Relaxed surfaces of KZnGaF6 (P312)

Miller indices refer to the conventional cell with roughly a = 5.2 Å, c = 5.7 Å. A slab's termination, or an adsorbate's site, needn't be the most stable one. Unless it was free, the lattice is the bulk crystal's, which may come from another functional.

A (0001) slab (36 F, 6 Ga, 6 K and 6 Zn atoms), relaxed in r2SCAN:
54
Lattice="5.251 0 0 0 9.095 0 0 0 32.6171" pbc="T T F"
K 0.044 9.061 8.117
F 2.082 0.062 9.493
F 4.195 1.663 9.532
F 1.674 2.69 9.476
F 1.506 6.33 9.515
F 4.593 4.649 9.564
F 4.303 7.354 9.578
Ga 2.627 1.534 10.612
Zn 0.018 3.069 10.567
Ga 5.25 6.05 10.614
Zn 2.61 7.544 10.676
F 3.251 0.097 11.69
F 1.051 1.663 11.661
F 3.551 2.798 11.663
F 0.694 4.637 11.679
F 3.703 6.212 11.721
F 0.89 7.345 11.715
K 5.239 0.021 13.466
K 2.638 4.527 13.466
F 1.98 0.08 15.23
F 4.168 1.683 15.229
F 1.688 2.783 15.23
F 4.604 4.642 15.242
F 1.579 6.208 15.242
F 4.358 7.346 15.242
Ga 2.61 1.517 16.304
Zn 5.236 3.032 16.313
Ga 0.016 6.064 16.313
Zn 2.641 7.58 16.305
F 3.272 0.094 17.375
F 1.047 1.661 17.375
F 3.518 2.798 17.375
F 0.646 4.628 17.388
F 3.708 6.231 17.388
F 0.937 7.331 17.387
K 2.638 4.568 19.152
K 5.239 9.074 19.151
F 1.931 0.089 20.938
F 4.173 1.664 20.896
F 1.736 2.797 20.903
F 4.625 4.644 20.927
F 1.574 6.21 20.956
F 4.326 7.346 20.954
Zn 0.016 2.996 21.941
Ga 2.626 1.502 22.003
Ga 5.25 6.081 22.005
Zn 2.608 7.616 22.05
F 3.574 2.806 23.04
F 3.284 0.101 23.054
F 1.119 1.783 23.102
F 0.544 4.609 23.124
F 3.681 6.21 23.085
F 0.952 7.238 23.141
K 2.581 4.513 24.501

A (10-11) slab (18 F, 3 Ga, 3 K and 3 Zn atoms), relaxed in r2SCAN with the first 9 atoms held:
27
Lattice="5.251 0 0 2.6255 7.2806 0 0 0 24.9766" pbc="T T F"
F 5.897 4.711 11.331
F 1.711 1.885 11.431
Zn 5.251 2.873 11.913
F 4.187 1.186 12.306
K 2.626 6.04 12.505
F 3.54 3.56 12.771
Ga 2.626 1.926 13.096
F 1.979 0.196 13.543
F 1.064 2.861 13.645
F 0.369 0.356 7.983
F 4.199 4.83 7.959
Zn 2.596 5.934 8.552
K 2.548 1.658 8.733
F 1.539 4.208 8.707
F 6.018 6.489 9.328
Ga 5.19 4.801 9.543
F 4.619 3.036 9.997
F 3.64 5.645 10.266
F 3.242 1.861 14.931
F 6.824 6.162 14.881
Zn 2.564 0.03 15.445
F 4.137 5.575 15.756
K 5.352 3.215 16.039
F 0.854 0.567 16.46
Ga 2.516 6.242 16.464
F 6.299 7.202 17.121
F 2.168 4.727 17.325

A (2-1-12) slab (36 F, 6 Ga, 6 K and 6 Zn atoms), relaxed in r2SCAN:
54
Lattice="7.7395 0 0 0 9.095 0 0 0 27.6089" pbc="T T F"
F 0.176 9.062 8.016
F 2.014 7.169 8.597
F 2.228 2.06 8.794
K 4.009 0.148 9.038
Zn 0.501 1.555 9.214
F 6.333 7.38 9.258
Ga 0.437 7.682 9.254
F 6.249 1.7 9.495
F 5.761 4.418 9.662
K 2.521 4.473 10.475
F 0.422 6.246 10.476
F 0.807 9.028 10.475
F 0.303 3.059 10.552
Zn 6.155 6.026 10.806
Ga 6.177 3.025 10.872
F 4.345 2.72 11.235
F 4.225 6.354 11.336
F 4.098 9.01 11.628
F 6.375 4.472 12.076
F 6.405 1.775 12.295
F 6.28 7.415 12.3
Ga 4.453 7.562 12.805
Zn 4.468 1.481 12.869
K 0.499 9.075 13.035
F 2.622 7.434 13.287
F 2.535 1.686 13.469
F 2.327 4.41 13.577
F 4.859 8.957 14.032
F 4.651 6.234 14.14
F 4.565 2.886 14.322
K 6.688 4.528 14.573
Zn 2.718 6.029 14.74
Ga 2.734 3.015 14.804
F 0.907 2.867 15.309
F 0.782 6.322 15.314
F 0.811 9.02 15.533
F 3.089 4.462 15.98
F 2.962 1.807 16.273
F 2.841 7.267 16.374
Ga 1.01 7.573 16.737
Zn 1.032 1.479 16.803
F 6.765 1.699 17.133
F 6.38 4.48 17.134
F 6.884 7.606 17.057
K 4.666 9.02 17.134
F 1.426 8.966 17.947
F 0.938 6.247 18.114
F 0.854 2.832 18.351
Ga 6.75 3.135 18.355
Zn 6.686 6.103 18.395
K 3.178 4.696 18.571
F 4.959 6.607 18.815
F 5.172 2.621 19.012
F 7.011 4.515 19.592

A (10-12) slab (60 F, 10 Ga, 10 K and 10 Zn atoms), relaxed in r2SCAN with the first 36 atoms held:
90
Lattice="10.502 0 0 0 10.726 0 0 0 27.6366" pbc="T T F"
F 4.605 7.882 11.646
F 9.856 7.882 11.646
Ga 0 9.662 11.798
Ga 5.251 9.662 11.798
F 0.915 0.586 12.031
F 6.166 0.586 12.031
K 0 3.014 12.601
K 5.251 3.014 12.601
F 1.711 6.319 12.623
F 6.962 6.319 12.623
F 3.69 10.362 12.625
F 8.941 10.362 12.625
F 4.187 5.369 13.217
F 9.438 5.369 13.217
Zn 0 7.092 13.405
Zn 5.251 7.092 13.405
F 0.646 9.019 13.465
F 5.897 9.019 13.465
F 1.979 4.026 14.057
F 7.23 4.026 14.057
Ga 2.626 5.806 14.208
Ga 7.877 5.806 14.208
F 3.54 7.456 14.442
F 8.791 7.456 14.442
F 4.336 2.463 15.034
F 9.587 2.463 15.034
F 1.064 6.506 15.035
F 6.315 6.506 15.035
K 2.626 9.884 15.012
K 7.877 9.884 15.012
F 1.561 1.513 15.627
F 6.812 1.513 15.627
Zn 2.626 3.236 15.815
Zn 7.877 3.236 15.815
F 3.272 5.163 15.875
F 8.523 5.163 15.875
K 10.368 0.415 7.986
F 1.713 3.538 7.981
F 7.029 3.608 7.99
F 4.246 2.657 8.423
F 9.557 2.74 8.406
F 0.443 6.178 8.836
Zn 5.318 4.247 8.874
Zn 0.119 4.373 8.931
F 5.58 6.074 8.888
F 7.537 1.091 9.128
F 2.009 1.097 9.204
Ga 2.687 2.876 9.449
Ga 7.954 2.91 9.453
F 3.534 4.49 9.946
F 8.826 4.523 9.949
K 2.723 6.935 10.016
K 7.769 6.891 10.094
F 4.329 10.124 10.225
F 9.591 10.15 10.2
F 1.124 3.449 10.403
F 6.387 3.416 10.395
F 1.554 9.241 10.782
F 6.847 9.236 10.845
Zn 2.652 0.218 10.944
Zn 7.86 0.255 10.949
F 3.338 2.092 11.069
F 8.611 2.124 11.087
F 4.517 0.195 16.523
F 9.768 0.189 16.482
Ga 0.006 1.95 16.607
Ga 5.235 1.955 16.614
F 0.899 3.595 16.867
F 6.21 3.569 16.945
K 5.263 6.027 17.338
K 0.101 6.057 17.348
F 1.559 9.184 17.257
F 6.769 9.21 17.271
F 3.726 2.694 17.442
F 8.941 2.682 17.466
F 4.094 8.354 17.782
F 9.33 8.374 17.796
Zn 5.111 10.081 18.235
Zn 10.449 10.07 18.179
F 5.916 1.223 18.284
F 0.515 1.253 18.31
Ga 2.5 8.668 18.771
Ga 7.742 8.713 18.751
F 2.215 6.935 19.038
F 7.447 7.002 19.122
F 8.746 10.177 19.366
F 3.497 10.059 19.451
K 7.954 1.874 19.629
F 0.981 9.271 19.692
F 6.307 9.422 19.729

A (11-22) slab (36 F, 6 Ga, 6 K and 6 Zn atoms), relaxed in r2SCAN:
54
Lattice="7.7395 0 0 0 9.095 0 0 0 25.7092" pbc="T T F"
F 4.57 9.046 7.545
F 2.502 6.475 7.841
F 1.95 2.354 7.945
K 0.094 0.233 8.102
F 5.179 2.707 8.136
F 5.272 6.554 8.057
Zn 3.562 1.541 8.298
Ga 3.759 7.591 8.401
F 2.533 8.922 8.926
F 6.874 4.389 9.624
K 1.768 4.462 9.689
F 6.948 1.703 9.938
Zn 5.78 6.036 9.938
Ga 5.59 3.023 9.954
F 7.213 7.486 9.987
F 4.426 4.503 10.146
F 4.134 1.814 10.202
F 4.192 7.329 10.181
F 0.917 9.084 11.653
F 5.912 2.934 11.826
F 1.19 6.364 11.78
Zn 7.378 1.538 11.944
F 6.175 6.252 11.908
Ga 7.494 7.612 11.877
K 3.535 0.03 11.973
F 1.134 2.913 11.956
F 6.203 8.987 12.138
F 2.704 4.439 13.571
K 5.372 4.577 13.736
F 2.732 1.705 13.802
Ga 1.413 3.064 13.832
Zn 1.529 6.086 13.766
F 0.033 7.461 13.753
F 7.717 1.817 13.929
F 2.995 7.481 13.883
F 0.25 4.537 14.056
F 4.714 2.782 15.528
F 4.773 6.361 15.507
F 4.48 9.05 15.563
F 1.694 2.939 15.723
Zn 3.126 1.488 15.771
F 1.959 6.251 15.771
Ga 3.317 7.57 15.755
K 7.138 9.01 16.02
F 2.032 8.937 16.085
F 6.374 4.374 16.783
Ga 5.147 3.044 17.308
Zn 5.344 6.089 17.412
K 1.073 4.781 17.607
F 3.727 7.255 17.573
F 3.635 2.006 17.652
F 6.956 6.902 17.764
F 6.404 1.928 17.869
F 4.337 4.498 18.164

A (30-32) slab (48 F, 8 Ga, 8 K and 8 Zn atoms), relaxed in r2SCAN with the first 31 atoms held:
72
Lattice="5.251 0 0 0 19.3304 0 0 0 27.3092" pbc="T T F"
F 1.561 5.226 11.443
F 0.915 7.645 11.464
F 1.979 11.637 11.504
F 1.711 17.926 11.793
K 2.626 2.877 12.084
Ga 0 6.099 12.084
Zn 0 18.986 12.084
F 3.69 7.118 12.452
F 3.272 13.53 12.513
F 3.54 0.488 12.802
F 4.605 4.48 12.841
F 4.187 17.4 12.781
F 4.336 10.77 13.13
Zn 2.626 11.829 13.422
K 0 15.051 13.422
Ga 2.626 18.273 13.422
F 1.064 19.292 13.79
F 0.646 6.373 13.85
F 1.561 10.243 14.118
F 0.915 12.662 14.139
F 1.979 16.654 14.179
F 1.711 3.613 14.468
Zn 0 4.673 14.76
K 2.626 7.895 14.76
Ga 0 11.116 14.76
F 3.69 12.135 15.127
F 3.272 18.547 15.188
F 4.187 3.086 15.456
F 3.54 5.506 15.477
F 4.605 9.497 15.516
F 4.336 15.787 15.805
F 4.148 0.737 7.715
Zn 2.543 1.512 8.334
F 0.901 2.401 8.51
F 0.324 15.674 8.586
F 1.396 19.288 8.671
F 1.648 13.001 9.15
Ga 5.172 0.956 9.345
K 2.462 16.924 9.319
Zn 0.008 14.108 9.522
F 3.709 2.09 9.775
F 3.067 8.354 9.763
F 4.197 12.471 10.04
F 3.478 14.836 10.226
F 4.42 18.792 10.158
F 4.303 5.72 10.483
K 5.028 9.883 10.601
Ga 2.6 13.246 10.747
Zn 2.655 6.857 10.767
F 0.733 1.256 11.008
F 1.065 14.285 11.234
Zn 2.634 16.915 16.133
K 0.008 0.892 16.153
Ga 2.628 3.937 16.196
F 1.058 5.03 16.445
F 0.628 11.411 16.55
F 1.951 2.343 16.799
F 1.606 15.281 16.774
F 1.613 8.515 17.079
F 0.967 17.649 17.071
Zn 5.211 9.707 17.429
Ga 5.238 16.1 17.376
K 2.747 12.956 17.476
F 3.754 17.147 17.816
F 3.289 4.413 17.855
F 4.16 8.093 18.058
F 3.51 10.461 18.306
F 4.881 14.733 18.453
K 0.061 5.734 18.625
Ga 2.541 8.885 18.634
F 1.081 9.984 19.065
F 2.198 7.614 19.812

A (20-21) slab (30 F, 5 Ga, 5 K and 5 Zn atoms), relaxed in r2SCAN with the first 18 atoms held:
45
Lattice="5.251 0 0 2.6255 12.247 0 0 0 26.5157" pbc="T T F"
Ga 5.251 6.793 11.473
F 3.69 7.846 11.727
K 2.626 3.591 11.825
F 4.336 11.55 12.002
Zn 5.251 0.388 12.177
F 4.605 5.267 12.402
F 3.54 1.294 12.799
F 6.812 11.134 13.042
F 5.897 7.258 13.198
Ga 5.251 12.072 13.584
F 1.064 0.879 13.838
K 2.626 8.87 13.936
F 1.711 4.582 14.114
Zn 5.251 5.667 14.288
F 4.605 10.546 14.513
F 3.54 6.574 14.91
F 4.187 4.166 15.153
F 3.272 0.29 15.31
F 4.148 0.971 7.712
Zn 2.54 1.794 8.257
F 0.899 2.704 8.315
F 1.39 0.289 8.748
F 2.981 8.802 8.909
Ga 5.169 1.362 9.308
F 3.708 2.543 9.615
K 4.969 10.232 9.713
F 4.322 6.28 9.901
Zn 2.65 7.405 10.074
F 7.044 12.215 10.28
F 6.147 8.276 10.728
F 1.581 5.893 10.837
F 0.737 1.854 10.92
Ga 2.629 5.09 15.805
F 6.312 6.208 15.92
K 5.236 2.039 16.122
F 6.845 9.744 16.147
Zn 5.196 10.985 16.404
F 1.943 3.569 16.563
F 4.146 9.408 17.153
F 3.494 11.786 17.191
F 3.301 5.74 17.393
Ga 2.529 10.252 17.659
K 5.318 7.169 18.019
F 6.317 11.373 18.008
F 2.184 9.074 18.935
